Relaxed structures: ZnSe0.5Te0.5/Zn0.9375Mg0.0625Se on GaAs(001)

Each layer is strained to the substrate's lattice, and an alloy is one quasirandom cell.

A superlattice of the two layers (MgSe38Te10Zn47), relaxed in r2SCAN:
96
Lattice="7.9917 0 0 0 7.9917 0 0 0 35.3511" pbc="T T T"
Zn 7.981 0.019 0.838
Zn 4.085 4.008 0.805
Zn 7.913 3.971 0.759
Zn 3.993 7.99 0.887
Se 1.975 0.023 2.292
Se 6.007 0.015 2.288
Te 1.984 3.986 2.323
Se 6.015 3.98 2.297
Zn 6.067 6 3.691
Zn 6.002 1.989 3.759
Zn 1.914 6.105 3.805
Zn 1.992 1.902 3.871
Se 4.032 1.943 5.245
Se 7.957 1.974 5.252
Te 4.026 6.016 5.295
Se 7.951 6.044 5.256
Zn 7.98 4.012 6.63
Zn 7.907 0.016 6.746
Zn 3.998 3.861 6.74
Zn 4.094 0.098 6.857
Te 1.971 0.029 8.347
Se 6.034 0.053 8.329
Te 1.961 3.952 8.328
Te 6.023 3.974 8.338
Zn 5.996 6.116 9.812
Zn 6.08 1.911 9.93
Zn 2.019 5.976 9.929
Zn 1.881 1.997 10.042
Te 4.018 1.972 11.52
Se 7.942 1.957 11.519
Te 4.043 6.035 11.527
Te 7.965 6.026 11.505
Zn 7.895 3.899 12.99
Zn 7.982 0.089 13.11
Zn 4.128 4 13.119
Zn 3.98 0.015 13.23
Se 1.949 0.045 14.604
Se 6.022 0.038 14.6
Te 1.972 3.965 14.559
Se 6.051 3.958 14.604
Zn 6.105 5.999 15.973
Zn 6.001 1.991 16.101
Zn 1.866 6.078 16.052
Zn 1.997 1.93 16.178
Te 4.008 6.007 17.51
Se 4.017 1.985 17.565
Se 7.974 1.982 17.571
Se 7.962 6.006 17.566
Zn 7.973 0.002 19.014
Zn 7.988 3.988 18.988
Zn 4.019 0.07 19.077
Zn 3.994 3.928 19.052
Se 1.983 0.004 20.442
Se 1.978 3.985 20.437
Se 6.013 0.009 20.488
Se 6.009 3.983 20.452
Zn 1.98 1.994 21.868
Zn 6.011 2.005 21.899
Zn 1.996 5.991 21.869
Zn 5.998 5.983 21.886
Se 0.016 1.997 23.312
Se 3.98 1.998 23.28
Se 0.008 5.989 23.31
Se 3.99 5.989 23.302
Zn 0.019 0.005 24.732
Zn 3.98 0.012 24.717
Zn 0.02 3.985 24.735
Zn 3.979 3.979 24.721
Se 5.992 0.047 26.116
Se 5.992 3.944 26.116
Se 2.003 3.996 26.175
Se 2.003 7.986 26.175
Zn 2.001 1.997 27.602
Zn 5.996 1.996 27.595
Zn 2.001 5.989 27.614
Mg 5.996 5.991 27.608
Se 0.004 2.001 29.03
Se 3.997 2 29.03
Se 0.057 5.989 29.092
Se 3.944 5.989 29.088
Zn 0.026 0.018 30.477
Zn 3.972 0.015 30.473
Zn 0.019 3.977 30.493
Zn 3.98 3.979 30.486
Se 2.002 0.008 31.926
Se 2.003 3.983 31.934
Se 5.991 3.994 31.897
Se 5.992 7.988 31.86
Zn 5.971 1.974 33.293
Zn 5.992 6.011 33.311
Zn 2.02 1.994 33.358
Zn 2.001 5.993 33.35
Se 7.968 1.974 34.719
Se 4.02 1.981 34.771
Se 4.014 6.018 34.759
Se 7.974 6.011 34.751
